Relaxed surfaces of MgBi2Te4 (C2/m)

Miller indices refer to the conventional cell with roughly a = 14.4 Å, b = 4.3 Å, c = 16.4 Å, beta = 116.0°. A slab's termination, or an adsorbate's site, needn't be the most stable one. Unless it was free, the lattice is the bulk crystal's, which may come from another functional.

A (001) slab (4 Bi, 2 Mg and 8 Te atoms), relaxed in r2SCAN+rVV10 with the first 5 atoms held:
14
Lattice="4.3518 0 0 2.1759 7.1725 0 0 0 27.2264" pbc="T T F"
Bi 2.176 6.683 11.912
Te 4.352 4.674 12.55
Te 2.176 1.202 14.578
Bi 4.352 3.111 15.457
Te 2.176 5.393 16.373
Te 4.352 2.622 7.144
Bi 2.176 0.73 7.963
Te 2.176 5.594 9.193
Mg 4.352 3.672 9.825
Te 2.176 1.711 10.674
Mg 2.176 0.159 17.318
Te 4.352 1.938 18.179
Bi 2.176 4.341 19.092
Te 4.352 6.182 19.976

A (20-3) slab (24 Bi, 12 Mg and 48 Te atoms), relaxed in r2SCAN+rVV10 with the first 38 atoms held:
84
Lattice="8.7035 0 0 -2.1759 20.6528 0 0 0 29.8744" pbc="T T F"
Te 2.176 6.952 11.7
Te 6.528 6.952 11.7
Te 2.176 17.59 11.685
Te 6.528 17.59 11.685
Mg 0 15.648 12.368
Mg 4.352 15.648 12.368
Te 0 3.692 13.036
Te 4.352 3.692 13.036
Te 2.176 13.707 13.051
Te 6.528 13.707 13.051
Te 2.176 0.178 13.837
Te 6.528 0.178 13.837
Bi 0 11.458 14.047
Bi 4.352 11.458 14.047
Bi 0 6.407 14.153
Bi 4.352 6.407 14.153
Te 2.176 9.497 14.801
Te 6.528 9.497 14.801
Mg 2.176 2.82 14.937
Mg 6.528 2.82 14.937
Te 0 16.795 15.073
Te 4.352 16.795 15.073
Bi 2.176 19.885 15.722
Bi 6.528 19.885 15.722
Bi 2.176 14.834 15.827
Bi 6.528 14.834 15.827
Te 2.176 5.462 16.037
Te 6.528 5.462 16.037
Te 0 1.948 16.838
Te 4.352 1.948 16.838
Te 0 12.586 16.823
Te 4.352 12.586 16.823
Mg 2.176 10.644 17.506
Mg 6.528 10.644 17.506
Te 0 8.702 18.189
Te 4.352 8.702 18.189
Te 0 19.34 18.174
Te 4.352 19.34 18.174
Te 6.533 8.94 7.897
Te 2.182 9.02 7.895
Te 0.054 18.662 7.903
Te 4.283 18.664 7.905
Mg 6.521 20.163 7.913
Te 0.006 5.067 8.59
Te 4.348 5.075 8.577
Bi 6.523 16.614 8.938
Bi 2.173 16.277 9.052
Mg 0.031 7.773 9.388
Mg 4.332 7.777 9.395
Bi 6.534 11.282 9.557
Bi 2.179 11.355 9.6
Te -0.027 14.424 9.687
Te 4.368 14.421 9.686
Te 4.346 1.224 9.946
Te -0.004 1.235 10.014
Bi 2.194 4.301 10.528
Bi 6.513 4.31 10.52
Bi 0.091 19.952 10.72
Bi 4.249 19.954 10.722
Te 0 10.114 11.173
Te 4.358 10.122 11.171
Te 2.17 16.17 18.703
Te 6.527 16.178 18.701
Bi 2.278 6.339 19.152
Bi 6.437 6.34 19.155
Bi 6.51 1.338 19.347
Bi 2.19 1.329 19.354
Te 0.004 4.404 19.86
Te 4.358 4.416 19.928
Te 2.16 11.872 20.188
Te 6.555 11.868 20.188
Bi 4.348 14.937 20.275
Bi -0.007 15.01 20.317
Mg 2.196 18.515 20.479
Mg 6.497 18.52 20.486
Bi 4.355 10.015 20.822
Bi 0.005 9.678 20.937
Te -0.006 0.572 21.284
Te 4.356 0.565 21.297
Mg 0.007 6.13 21.961
Te 2.245 7.629 21.969
Te 6.474 7.63 21.971
Te 4.345 17.272 21.979
Te -0.005 17.352 21.977

A (101) slab (12 Bi, 6 Mg and 24 Te atoms), relaxed in r2SCAN+rVV10 with the first 19 atoms held:
42
Lattice="4.3518 0 0 0 26.0596 0 0 0 28.4759" pbc="T T F"
Te 0 0.033 11.517
Te 2.176 4.043 11.819
Bi 0 6.059 12.434
Te 2.176 8.568 12.561
Bi 2.176 20.072 12.879
Mg 0 10.588 13.102
Mg 0 23.618 13.102
Bi 2.176 1.105 13.324
Te 2.176 12.609 13.643
Bi 0 15.118 13.769
Te 2.176 17.134 14.385
Te 0 21.144 14.686
Te 2.176 24.617 14.902
Te 0 2.464 15.374
Te 2.176 5.937 15.589
Te 0 9.947 15.891
Bi 2.176 11.963 16.506
Te 0 14.472 16.633
Bi 0 25.976 16.951
Te 0 16.443 7.086
Te 2.176 20.133 7.478
Mg 2.176 17.487 8.516
Bi 0 14.217 9.004
Bi 0 21.164 9.246
Te 0 6.671 9.605
Bi 2.176 8.97 9.745
Te 0 11.178 10.297
Te 2.176 15.367 10.644
Te 0 18.791 10.92
Te 2.176 22.623 11.359
Bi 2.176 22.25 16.804
Mg 2.176 16.566 17.297
Mg 2.176 3.371 17.374
Bi 0 6.752 17.429
Te 0 18.463 17.798
Te 0 23.113 18.698
Te 2.176 0.824 18.772
Te 0 4.385 18.993
Mg 0 20.509 19.85
Te 2.176 15.318 19.883
Bi 0 17.309 20.5
Te 2.176 19.794 21.364

A (10-2) slab (12 Bi, 6 Mg and 24 Te atoms), relaxed in r2SCAN+rVV10:
42
Lattice="4.3518 0 0 0 26.1667 0 0 0 25.9565" pbc="T T F"
Te 2.176 10.646 7.25
Te 0 14.614 7.407
Te 2.176 1.85 7.944
Te 2.176 6.339 7.984
Bi 0 4.355 8.434
Mg 2.176 13.154 8.634
Mg 0 0.38 8.873
Bi 0 9.417 8.913
Te 2.176 24.088 8.919
Bi 0 16.575 9.513
Bi 0 21.693 9.65
Te 2.176 19.565 10.096
Te 0 11.834 10.595
Te 2.176 15.153 10.925
Te 2.176 8.385 11.313
Te 0 4.725 11.412
Te 0 0.599 11.708
Bi 2.176 24.707 11.831
Te 0 22.253 12.5
Bi 2.176 10.904 12.772
Mg 0 7.167 12.978
Mg 2.176 20.251 12.978
Bi 2.176 3.43 13.185
Te 0 18.249 13.457
Bi 2.176 15.795 14.125
Te 0 13.736 14.248
Te 0 9.61 14.544
Te 2.176 5.949 14.644
Te 2.176 25.348 15.031
Te 0 2.5 15.361
Te 2.176 20.936 15.861
Bi 0 18.809 16.306
Bi 0 23.926 16.443
Bi 0 4.918 17.043
Te 2.176 16.414 17.037
Mg 0 13.954 17.083
Mg 2.176 1.181 17.323
Bi 0 9.98 17.523
Te 2.176 7.996 17.973
Te 2.176 12.485 18.013
Te 0 25.887 18.55
Te 2.176 3.689 18.706
